Relaxed structures from a DFT study of an O vacancy near the interface of amorphous Al2O3 on β-Ga2O3(-201)

They can include metastable forms and reference structures, such as a clean host or a free molecule. Learned potentials proposed many of the starting structures, and made any amorphous part.

A periodic cell (Al48Ga60O161, charge +2), relaxed in HSE06:
269
Lattice="10.5862 0 0 0.3246 10.5813 0 0 0 25.3893" pbc="T T T"
Al 0.49 9.959 0.024
Ga 9.888 2.367 0.106
Ga 5.997 8.696 0.105
Ga 3.69 6.67 0.189
Ga 7.879 0.175 0.455
Ga 1.707 4.244 0.476
O 3.397 4.853 0.827
O 5.462 6.955 0.774
O 7.628 9.105 1.038
O 0.926 2.692 1.145
O 6.282 4.007 1.146
O 0.41 5.533 1.073
O 4.786 9.948 1.125
O 9.627 0.531 1.208
O 3.88 1.902 1.244
O 8.402 6.088 1.183
O 6.646 1.434 1.276
O 2.639 7.671 1.313
O 10.505 8.511 1.345
O 1.891 10.405 1.295
O 8.976 3.274 1.583
Ga 6.458 5.913 2.008
Ga 4.314 3.772 2.117
Ga 2.149 1.557 2.196
Ga 8.701 8.101 2.224
Ga 3.256 9.253 2.163
Ga 1.068 7.18 2.252
Ga 5.101 0.772 2.416
Ga 7.213 2.922 2.494
Ga 9.366 5.062 2.545
Ga 0.313 10.069 2.623
Ga 9.987 2.325 2.931
O 4.949 5.317 3.108
O 7.14 7.387 3.142
O 2.743 3.209 3.161
O 3.343 0.376 3.313
O 5.48 2.54 3.341
O 9.903 6.775 3.291
O 0.642 1.104 3.4
O 7.664 4.653 3.38
O 4.316 8.185 3.439
O 1.522 8.83 3.436
O 2.073 6.013 3.458
O 9.289 9.499 3.478
O 6.5 10.282 3.546
O 8.33 1.834 3.622
O 10.488 3.973 3.598
Ga 3.79 6.493 3.952
Ga 6.015 8.557 4.019
Ga 1.627 4.331 4.09
Ga 7.847 0.173 4.178
Ga 3.195 0.525 5.164
Ga 5.38 2.64 5.2
Ga 7.604 4.734 5.234
Ga 9.781 6.9 5.162
Ga 1.399 8.969 5.271
O 4.89 0.961 5.737
O 9.318 5.197 5.735
O 7.098 3.039 5.757
O 0.872 7.297 5.771
O 3.079 9.444 5.781
O 4.232 3.834 5.948
O 3.692 6.598 5.868
O 5.888 8.704 5.906
O 7.702 0.301 6.028
O 2.027 1.701 5.992
O 1.474 4.488 5.965
O 6.455 5.933 5.968
O 8.631 8.066 5.964
O 10.823 10.213 6.015
Ga 2.685 3.256 6.97
Ga 4.879 5.378 6.952
Ga 1.963 6.258 6.961
Ga 7.072 7.481 6.974
Ga 4.126 8.343 6.95
Ga 9.243 9.602 6.989
Ga 6.245 10.445 6.973
Ga 0.63 1.024 7.12
Ga 7.934 2.007 7.137
Ga 10.336 4.331 7.102
O 9.352 0.9 7.942
O 0.811 2.886 7.926
O 8.736 3.586 7.87
O 3.113 5.007 7.987
O 5.306 7.113 7.977
O 2.572 7.771 7.971
O 7.49 9.243 7.993
O 4.742 9.866 7.993
O 6.461 1.413 8.072
O 0.404 5.755 8.072
O 3.692 2.174 8.207
O 5.928 4.284 8.188
O 8.137 6.404 8.195
O 10.307 8.566 8.219
O 1.619 0.002 8.29
Ga 3.311 0.476 8.824
Ga 5.343 2.671 8.833
Ga 7.592 4.763 8.807
Ga 9.775 6.922 8.838
Ga 1.427 8.905 8.835
Ga 9.207 0.928 9.871
Ga 0.783 3.045 9.862
Ga 2.977 5.163 9.875
Ga 5.176 7.262 9.861
Ga 7.348 9.381 9.873
O 0.333 1.344 10.358
O 2.489 3.462 10.36
O 4.684 5.579 10.402
O 6.881 7.685 10.392
O 9.058 9.821 10.371
O 8.033 2.134 10.592
O 10.205 4.253 10.592
O 4.008 8.448 10.625
O 6.183 10.58 10.621
O 3.14 0.641 10.654
O 5.281 2.78 10.672
O 7.481 4.895 10.654
O 1.831 6.353 10.671
O 9.673 7.014 10.678
O 1.264 9.083 10.663
Ga 1.359 0.285 11.649
Ga 6.48 1.539 11.658
Ga 3.525 2.419 11.687
Ga 8.662 3.673 11.661
Ga 5.689 4.541 11.721
Ga 0.258 5.777 11.695
Ga 7.888 6.649 11.722
Ga 2.461 7.877 11.699
Ga 10.087 8.752 11.691
Ga 4.647 9.988 11.664
O 1.965 1.831 12.617
O 4.106 3.98 12.644
O 8.515 8.204 12.646
O 10.695 10.317 12.607
O 4.732 1.182 12.726
O 6.927 3.305 12.726
O 6.317 6.083 12.678
O 2.877 9.618 12.682
O 7.53 0.455 12.818
O 9.718 2.582 12.8
O 1.297 4.679 12.835
O 9.117 5.424 12.76
O 0.682 7.546 12.799
O 5.693 8.909 12.834
O 3.472 6.845 12.954
Ga 9.215 0.919 13.363
Ga 0.81 3.014 13.402
Ga 7.365 9.372 13.431
Ga 2.954 5.16 13.47
Ga 5.165 7.277 13.481
Al 4.671 1.21 14.537
Al 6.888 3.382 14.539
Al 2.795 9.733 14.458
Al 9.141 5.496 14.599
Al 0.561 7.644 14.621
O 4.455 10.149 14.94
O 6.302 1.759 14.992
O 1.294 0.251 15.141
O 8.55 3.873 15.056
O 0.19 5.972 15.111
O 9.086 0.985 15.189
O 0.731 2.912 15.219
O 5.667 4.532 15.203
O 2.164 8.237 15.168
O 2.873 5.042 15.268
O 8.015 6.678 15.308
O 5.345 7.374 15.315
O 7.268 9.498 15.262
O 3.524 2.31 15.358
O 9.983 8.76 15.405
Al 6.44 6.069 15.921
Al 1.852 1.715 16.01
Al 7.306 0.682 16.124
Al 4.059 3.897 16.107
Al 9.64 2.735 16.216
Al 5.567 9.055 16.172
Al 10.497 10.359 16.18
Al 8.458 8.297 16.433
Al 1.36 5.158 16.455
Al 2.338 8.312 16.975
O 5.641 0.132 17.057
O 0.109 1.377 17.123
O 7.969 2.27 17.054
O 10.479 4.174 17.185
O 8.716 10.214 17.244
O 1.494 6.787 17.347
O 6.751 8.081 17.338
O 3.95 9.048 17.258
O 2.654 4.183 17.433
O 6.931 5.247 17.389
O 2.605 1.034 17.542
O 1.038 9.462 17.451
O 5.092 3.523 17.667
O 9.302 7.191 17.708
Al 4.091 0.139 17.909
Al 6.97 3.405 18.081
Al 1.083 0.427 18.276
Al 8.2 5.943 18.362
Al 3.811 4.117 18.727
Al 0.317 7.41 18.686
Al 7.777 0.528 18.824
Al 10.202 4.102 18.913
O 8.453 4.255 18.984
Al 6.621 8.261 19.109
O 6.618 1.913 19.161
O 10.685 5.74 19.563
O 2.104 7.906 19.623
O 4.361 0.437 19.661
O 4.161 5.556 19.677
O 7.47 6.797 19.725
O 4.921 8.332 19.716
O 7.536 9.621 19.713
O 1.147 0.178 19.949
O 9.113 0.675 19.917
O 0.437 2.871 19.867
O 10.304 8.579 19.92
O 3.474 2.935 19.996
Al 3.604 7.173 20.12
Al 5.204 2.055 20.266
Al 1.925 3.068 20.805
Al 1.234 9.104 20.824
Al 9.053 9.582 20.846
Al 4.407 9.705 20.785
Al 10.515 1.271 20.885
O 5.788 3.708 20.977
Al 5.011 5.291 21.345
Al 0.311 5.812 21.306
Al 7.972 6.485 21.395
O 1.637 4.642 21.685
O 4.084 6.858 21.808
O 2.905 9.423 21.757
O 1.565 1.826 21.946
O 9.224 5.224 21.864
O 8.655 8.012 21.916
O 10.598 10.233 21.921
O 5.401 1.457 21.968
O 0.9 7.302 22.008
O 6.399 6.225 22.088
O 5.514 9.31 22.096
O 9.474 2.197 22.261
O 8.136 10.486 22.36
Al 6.144 0.05 22.748
Al 5.568 3.119 22.741
O 4.258 4.394 22.77
Al 5.479 7.633 22.817
Al 8.835 3.725 22.872
Al 9.266 0.607 23.179
Al 2.62 4.745 23.175
O 7.152 3.674 23.484
Al 3.107 9.391 23.537
Al 1.758 1.711 23.649
Al 8.628 8.327 23.649
Al 0.978 7.367 23.73
O 6.926 7.978 23.985
O 3.042 0.513 24.102
O 2.016 3.399 24.184
O 2.185 6.12 24.233
O 9.861 7.048 24.249
O 4.262 8.139 24.195
O 1.53 8.947 24.266
O 0.244 1.052 24.351
O 5.214 2.408 24.4
O 9.437 9.747 24.432
O 9.675 4.105 24.46
O 6.176 10.495 24.505
O 8.235 1.694 24.701
Al 4.473 0.95 25.139
Al 6.755 2.854 25.114
Al 9.594 5.677 25.307

A periodic cell (Al48Ga60O161, charge +1, net moment 1 μB), relaxed in HSE06:
269
Lattice="10.5862 0 0 0.3246 10.5813 0 0 0 25.3893" pbc="T T T"
Al 0.485 9.951 0.021
Ga 5.994 8.694 0.106
Ga 9.892 2.34 0.152
Ga 3.693 6.667 0.196
Ga 7.87 0.172 0.45
Ga 1.712 4.242 0.471
O 3.406 4.85 0.812
O 5.467 6.949 0.766
O 7.632 9.095 1.021
O 0.95 2.687 1.115
O 6.293 4.006 1.133
O 0.422 5.537 1.062
O 4.784 9.95 1.11
O 9.623 0.516 1.184
O 3.881 1.902 1.237
O 8.406 6.082 1.177
O 6.64 1.434 1.262
O 2.636 7.679 1.298
O 10.506 8.511 1.33
O 1.886 10.408 1.287
O 8.995 3.257 1.619
Ga 6.459 5.912 2.014
Ga 4.308 3.771 2.122
Ga 2.139 1.565 2.188
Ga 8.7 8.101 2.224
Ga 3.25 9.258 2.166
Ga 1.07 7.185 2.255
Ga 5.092 0.776 2.42
Ga 7.205 2.924 2.491
Ga 9.363 5.071 2.551
Ga 10.893 10.075 2.615
Ga 9.958 2.346 3.048
O 2.736 3.216 3.143
O 4.944 5.32 3.1
O 7.134 7.391 3.134
O 3.336 0.377 3.301
O 5.47 2.545 3.334
O 9.9 6.786 3.285
O 0.63 1.11 3.385
O 7.654 4.661 3.368
O 2.083 6.014 3.44
O 4.318 8.181 3.422
O 1.521 8.834 3.423
O 9.281 9.505 3.455
O 6.496 10.272 3.525
O 8.289 1.822 3.626
O 10.501 4.005 3.6
Ga 3.791 6.498 3.965
Ga 6.009 8.556 4.029
Ga 1.646 4.339 4.103
Ga 7.835 0.154 4.192
Ga 3.201 0.53 5.164
Ga 5.379 2.651 5.209
Ga 7.586 4.752 5.232
Ga 9.77 6.904 5.173
Ga 1.393 8.967 5.269
O 4.902 0.962 5.717
O 9.289 5.213 5.732
O 0.871 7.289 5.75
O 7.084 3.068 5.758
O 3.081 9.441 5.753
O 4.23 3.849 5.947
O 3.686 6.61 5.869
O 5.876 8.711 5.907
O 7.689 0.278 6.025
O 2.057 1.727 5.963
O 1.502 4.5 5.958
O 6.435 5.954 5.962
O 8.615 8.074 5.962
O 10.798 10.188 5.989
Ga 0.542 1.115 7.012
Ga 2.686 3.263 6.983
Ga 10.312 4.221 7.046
Ga 4.867 5.39 6.956
Ga 1.928 6.251 6.972
Ga 7.061 7.493 6.976
Ga 4.111 8.357 6.952
Ga 9.237 9.604 7.003
Ga 6.249 10.475 6.987
Ga 8.031 2.024 7.087
O 9.321 0.822 7.995
O 6.506 1.445 8.035
O 0.893 2.911 7.983
O 8.73 3.588 7.971
O 3.115 5.032 7.997
O 0.365 5.708 8.026
O 5.289 7.13 7.984
O 2.54 7.795 7.956
O 7.465 9.24 8.003
O 4.715 9.897 7.98
O 1.563 0.058 8.226
O 3.716 2.192 8.21
O 5.906 4.315 8.211
O 8.106 6.425 8.216
O 10.286 8.543 8.222
Ga 3.254 0.507 8.786
Ga 5.379 2.666 8.82
Ga 7.578 4.776 8.821
Ga 9.779 6.883 8.822
Ga 1.397 8.961 8.796
Ga 9.206 0.916 9.882
Ga 0.796 3.046 9.873
Ga 2.988 5.157 9.876
Ga 5.18 7.257 9.86
Ga 7.353 9.369 9.874
O 0.323 1.353 10.397
O 2.501 3.467 10.397
O 4.685 5.585 10.429
O 6.874 7.684 10.42
O 9.052 9.809 10.408
O 3.132 0.638 10.636
O 8.043 2.119 10.634
O 10.219 4.243 10.632
O 4.014 8.441 10.629
O 1.266 9.09 10.645
O 6.193 10.574 10.626
O 5.295 2.776 10.671
O 7.479 4.897 10.68
O 1.835 6.342 10.676
O 9.676 6.999 10.675
Ga 1.36 0.282 11.643
Ga 4.647 9.986 11.641
Ga 6.485 1.532 11.659
Ga 3.535 2.416 11.682
Ga 8.669 3.663 11.669
Ga 5.699 4.536 11.727
Ga 0.263 5.77 11.696
Ga 7.892 6.638 11.728
Ga 2.462 7.876 11.677
Ga 10.089 8.742 11.683
O 1.98 1.82 12.634
O 10.703 10.301 12.622
O 4.733 1.177 12.724
O 6.931 3.303 12.742
O 4.122 3.971 12.664
O 6.322 6.077 12.704
O 8.523 8.188 12.663
O 2.878 9.615 12.677
O 7.526 0.452 12.841
O 9.718 2.582 12.832
O 9.121 5.421 12.777
O 0.685 7.542 12.794
O 5.686 8.915 12.841
O 1.3 4.681 12.856
O 3.467 6.849 12.958
Ga 9.219 0.909 13.36
Ga 0.82 3.007 13.401
Ga 7.366 9.362 13.425
Ga 2.964 5.158 13.468
Ga 5.162 7.278 13.476
Al 2.795 9.732 14.448
Al 4.671 1.208 14.53
Al 6.889 3.379 14.544
Al 9.143 5.493 14.605
Al 0.562 7.643 14.611
O 4.451 10.151 14.947
O 6.299 1.757 15.004
O 1.296 0.244 15.149
O 8.548 3.872 15.076
O 0.192 5.974 15.12
O 9.087 0.981 15.193
O 0.738 2.909 15.224
O 5.67 4.528 15.215
O 2.163 8.236 15.165
O 2.879 5.042 15.271
O 8.019 6.674 15.321
O 5.346 7.373 15.316
O 7.269 9.491 15.262
O 3.528 2.307 15.364
O 9.986 8.756 15.407
Al 6.44 6.068 15.923
Al 1.857 1.711 16.01
Al 7.31 0.673 16.119
Al 4.062 3.895 16.107
Al 9.644 2.728 16.216
Al 5.569 9.051 16.169
Al 10.5 10.355 16.178
Al 8.46 8.293 16.43
Al 1.364 5.157 16.452
Al 2.339 8.31 16.968
O 5.645 0.123 17.063
O 0.11 1.371 17.127
O 7.974 2.258 17.067
O 10.484 4.171 17.187
O 8.72 10.206 17.243
O 6.754 8.076 17.341
O 3.95 9.043 17.259
O 2.656 4.181 17.436
O 6.927 5.246 17.396
O 1.502 6.784 17.351
O 2.606 1.029 17.544
O 1.039 9.455 17.455
O 5.094 3.518 17.672
O 9.305 7.191 17.711
Al 4.092 0.133 17.907
Al 6.972 3.403 18.083
Al 1.083 0.422 18.277
Al 8.201 5.944 18.363
Al 3.813 4.116 18.728
Al 0.321 7.413 18.686
Al 7.783 0.533 18.816
Al 10.206 4.103 18.913
O 8.457 4.256 18.984
Al 6.626 8.264 19.109
O 6.62 1.912 19.164
O 10.686 5.742 19.564
O 2.105 7.904 19.628
O 4.36 0.436 19.658
O 4.165 5.557 19.674
O 7.475 6.8 19.727
O 4.924 8.333 19.713
O 7.541 9.625 19.709
O 1.152 0.177 19.949
O 9.12 0.678 19.908
O 0.441 2.873 19.866
O 10.305 8.58 19.92
O 3.474 2.935 19.997
Al 3.607 7.174 20.118
Al 5.204 2.054 20.263
Al 1.927 3.068 20.807
Al 1.234 9.104 20.828
Al 9.055 9.59 20.848
Al 4.41 9.705 20.785
Al 10.517 1.272 20.886
O 5.789 3.708 20.971
Al 5.016 5.292 21.342
Al 0.313 5.812 21.307
Al 7.978 6.487 21.397
O 1.643 4.646 21.679
O 4.089 6.859 21.804
O 2.909 9.423 21.757
O 1.567 1.825 21.945
O 9.228 5.224 21.868
O 8.655 8.016 21.918
O 10.6 10.236 21.916
O 5.399 1.456 21.962
O 0.899 7.305 22.006
O 6.402 6.225 22.084
O 5.525 9.31 22.087
O 9.479 2.199 22.255
O 8.139 10.505 22.343
Al 6.149 0.053 22.742
Al 5.571 3.117 22.738
O 4.264 4.396 22.763
Al 5.482 7.635 22.817
Al 8.843 3.72 22.885
Al 9.269 0.612 23.182
Al 2.628 4.749 23.171
O 7.153 3.67 23.477
Al 3.107 9.394 23.54
Al 1.755 1.713 23.653
Al 0.98 7.366 23.73
Al 8.63 8.314 23.656
O 6.925 7.975 23.98
O 3.045 0.515 24.097
O 2.023 3.404 24.169
O 2.193 6.125 24.221
O 9.864 7.038 24.244
O 4.265 8.144 24.188
O 0.243 1.046 24.343
O 1.529 8.947 24.258
O 5.217 2.403 24.392
O 9.435 9.74 24.414
O 9.672 4.096 24.472
O 6.182 10.494 24.496
O 8.239 1.694 24.698
Al 4.477 0.945 25.142
Al 6.756 2.849 25.113
Al 9.602 5.67 25.31

A periodic cell (Al48Ga60O161, charge +1, net moment 1 μB), relaxed in HSE06:
269
Lattice="10.5862 0 0 0.3246 10.5813 0 0 0 25.3893" pbc="T T T"
Al 0.469 9.939 0.017
Ga 5.976 8.682 0.111
Ga 3.678 6.659 0.205
Ga 9.884 2.255 0.347
Ga 7.842 0.141 0.418
Ga 1.691 4.238 0.425
O 3.375 4.856 0.826
O 5.448 6.944 0.777
O 7.606 9.079 1.037
O 0.994 2.675 1.085
O 0.397 5.51 1.081
O 4.771 9.948 1.112
O 9.602 0.463 1.178
O 3.891 1.907 1.242
O 6.22 4.011 1.166
O 8.393 6.125 1.177
O 6.667 1.423 1.285
O 2.62 7.679 1.301
O 10.488 8.486 1.325
O 1.855 10.42 1.317
O 8.831 3.376 1.432
Ga 6.458 5.886 2.002
Ga 4.346 3.76 2.075
Ga 2.088 1.599 2.217
Ga 1.042 7.178 2.24
Ga 8.692 8.021 2.178
Ga 3.223 9.273 2.151
Ga 5.083 0.786 2.406
Ga 7.287 2.893 2.482
Ga 9.388 4.929 2.482
Ga 10.847 10.099 2.616
O 4.945 5.309 3.117
O 7.122 7.357 3.148
O 2.775 3.204 3.175
O 3.326 0.385 3.297
O 5.519 2.52 3.337
O 9.899 6.701 3.266
O 7.682 4.622 3.38
O 2.07 6.028 3.448
O 4.287 8.191 3.432
O 1.484 8.826 3.414
O 0.645 1.059 3.479
O 9.262 9.446 3.465
O 6.459 10.261 3.533
O 8.351 1.772 3.641
O 10.523 3.908 3.603
Ga 3.789 6.493 3.937
Ga 5.993 8.534 3.999
Ga 1.662 4.35 4.064
Ga 7.803 0.105 4.156
Ga 10.049 2.232 4.204
Ga 3.185 0.519 5.141
Ga 9.768 6.882 5.12
Ga 5.377 2.635 5.179
Ga 7.584 4.742 5.218
Ga 1.382 8.96 5.241
O 4.876 0.96 5.733
O 9.298 5.191 5.733
O 7.087 3.048 5.759
O 0.85 7.293 5.761
O 3.057 9.443 5.769
O 4.236 3.828 5.949
O 1.486 4.49 5.949
O 3.681 6.598 5.862
O 5.871 8.696 5.896
O 7.682 0.269 6.012
O 2.032 1.707 5.977
O 6.439 5.932 5.966
O 8.621 8.042 5.956
O 10.8 10.194 5.998
Ga 4.866 5.375 6.945
Ga 1.941 6.253 6.946
Ga 4.109 8.341 6.932
Ga 2.685 3.257 6.959
Ga 7.06 7.476 6.961
Ga 9.227 9.581 6.972
Ga 6.234 10.445 6.96
Ga 0.58 1.057 7.07
Ga 7.962 2.002 7.099
Ga 10.323 4.285 7.064
O 9.333 0.873 7.947
O 0.827 2.889 7.935
O 8.733 3.573 7.901
O 3.106 5.011 7.983
O 0.385 5.725 8.05
O 5.29 7.114 7.973
O 2.551 7.773 7.961
O 7.473 9.231 7.987
O 4.722 9.868 7.982
O 6.475 1.413 8.05
O 3.689 2.179 8.206
O 5.913 4.29 8.197
O 8.116 6.404 8.201
O 10.286 8.555 8.217
O 1.581 0.025 8.259
Ga 3.279 0.482 8.795
Ga 5.352 2.659 8.814
Ga 7.584 4.756 8.8
Ga 9.771 6.899 8.817
Ga 1.406 8.923 8.805
Ga 5.171 7.257 9.848
Ga 9.199 0.924 9.859
Ga 0.779 3.045 9.851
Ga 2.974 5.159 9.862
Ga 7.344 9.374 9.859
O 0.32 1.348 10.363
O 2.483 3.464 10.365
O 4.676 5.58 10.407
O 6.871 7.684 10.397
O 9.049 9.819 10.375
O 3.13 0.635 10.636
O 8.03 2.127 10.601
O 10.205 4.247 10.601
O 4.007 8.441 10.624
O 1.26 9.084 10.645
O 6.182 10.574 10.617
O 5.28 2.773 10.662
O 7.476 4.892 10.654
O 1.829 6.346 10.669
O 9.671 7.007 10.667
Ga 1.354 0.282 11.633
Ga 4.643 9.985 11.647
Ga 6.477 1.534 11.65
Ga 3.523 2.416 11.672
Ga 8.659 3.667 11.656
Ga 5.688 4.538 11.712
Ga 0.255 5.773 11.687
Ga 7.885 6.645 11.713
Ga 2.457 7.875 11.684
Ga 10.083 8.748 11.676
O 1.966 1.826 12.611
O 4.107 3.974 12.642
O 8.513 8.199 12.642
O 10.693 10.31 12.602
O 4.727 1.179 12.718
O 6.925 3.305 12.726
O 6.314 6.08 12.679
O 2.872 9.616 12.673
O 7.524 0.453 12.821
O 9.713 2.582 12.805
O 1.293 4.679 12.838
O 9.116 5.425 12.758
O 0.679 7.547 12.791
O 5.687 8.91 12.832
O 3.466 6.845 12.953
Ga 9.213 0.914 13.356
Ga 0.81 3.009 13.394
Ga 7.362 9.368 13.425
Ga 2.953 5.157 13.463
Ga 5.161 7.276 13.476
Al 2.793 9.735 14.448
Al 4.668 1.211 14.529
Al 6.888 3.384 14.537
Al 9.141 5.501 14.594
Al 0.56 7.649 14.614
O 4.451 10.151 14.934
O 6.299 1.761 14.988
O 1.295 0.251 15.137
O 8.551 3.878 15.053
O 0.19 5.977 15.108
O 9.085 0.984 15.184
O 0.732 2.909 15.212
O 5.669 4.534 15.204
O 2.163 8.241 15.164
O 2.873 5.041 15.264
O 8.016 6.681 15.306
O 5.346 7.376 15.312
O 7.266 9.499 15.258
O 3.524 2.311 15.358
O 9.982 8.763 15.402
Al 6.442 6.072 15.92
Al 1.851 1.713 16.01
Al 7.303 0.686 16.122
Al 4.06 3.899 16.108
Al 9.642 2.739 16.211
Al 5.565 9.059 16.171
Al 10.496 10.362 16.178
Al 8.458 8.301 16.433
Al 1.365 5.164 16.455
O 7.968 2.276 17.042
Al 2.336 8.321 16.974
O 5.636 0.136 17.051
O 0.109 1.38 17.118
O 10.489 4.175 17.181
O 8.716 10.218 17.24
O 1.497 6.793 17.343
O 6.752 8.087 17.339
O 3.949 9.053 17.255
O 2.663 4.192 17.434
O 6.934 5.252 17.388
O 1.037 9.47 17.449
O 2.602 1.036 17.544
O 5.097 3.524 17.665
O 9.306 7.195 17.704
Al 4.09 0.143 17.915
Al 6.976 3.406 18.081
Al 1.075 0.434 18.284
Al 8.209 5.944 18.361
Al 3.819 4.12 18.731
Al 0.323 7.414 18.692
Al 7.787 0.527 18.831
Al 10.215 4.102 18.913
O 8.464 4.254 18.971
Al 6.628 8.264 19.115
O 6.626 1.912 19.158
O 10.696 5.742 19.556
O 2.108 7.905 19.62
O 4.368 0.44 19.664
O 4.175 5.561 19.673
O 7.48 6.799 19.721
O 4.925 8.337 19.715
O 7.545 9.623 19.713
O 9.133 0.679 19.904
O 0.456 2.87 19.858
O 10.306 8.581 19.922
O 1.158 0.175 19.953
O 3.486 2.937 19.999
Al 3.609 7.175 20.122
Al 5.218 2.062 20.278
Al 1.935 3.061 20.813
Al 1.234 9.105 20.837
Al 4.413 9.71 20.792
Al 10.522 1.27 20.904
Al 9.061 9.595 20.867
O 5.809 3.713 20.975
Al 5.028 5.294 21.344
Al 0.322 5.81 21.303
Al 7.987 6.485 21.394
O 1.663 4.65 21.665
O 9.239 5.227 21.842
O 4.091 6.858 21.807
O 2.913 9.421 21.762
O 8.651 8.019 21.92
O 10.601 10.234 21.922
O 5.41 1.469 21.976
O 1.565 1.821 21.952
O 0.906 7.305 22.003
O 6.408 6.236 22.077
O 5.532 9.318 22.092
O 9.492 2.2 22.249
O 8.146 10.522 22.34
Al 6.159 0.061 22.751
Al 5.608 3.13 22.76
O 4.29 4.404 22.771
Al 5.484 7.64 22.82
Al 8.89 3.729 22.905
Al 9.266 0.636 23.212
Al 2.646 4.754 23.16
O 7.193 3.691 23.496
Al 3.106 9.402 23.548
Al 1.735 1.714 23.67
Al 0.977 7.362 23.731
Al 8.628 8.298 23.661
O 6.92 7.969 23.986
O 3.051 0.525 24.101
O 2.056 3.403 24.145
O 2.19 6.12 24.221
O 9.864 7.041 24.247
O 4.266 8.149 24.191
O 1.532 8.94 24.265
O 0.24 1.023 24.364
O 5.274 2.412 24.413
O 9.743 4.142 24.424
O 9.42 9.723 24.411
O 6.193 10.495 24.508
O 8.262 1.669 24.695
Al 4.486 0.969 25.137
Al 6.823 2.872 25.142
Al 9.583 5.658 25.302
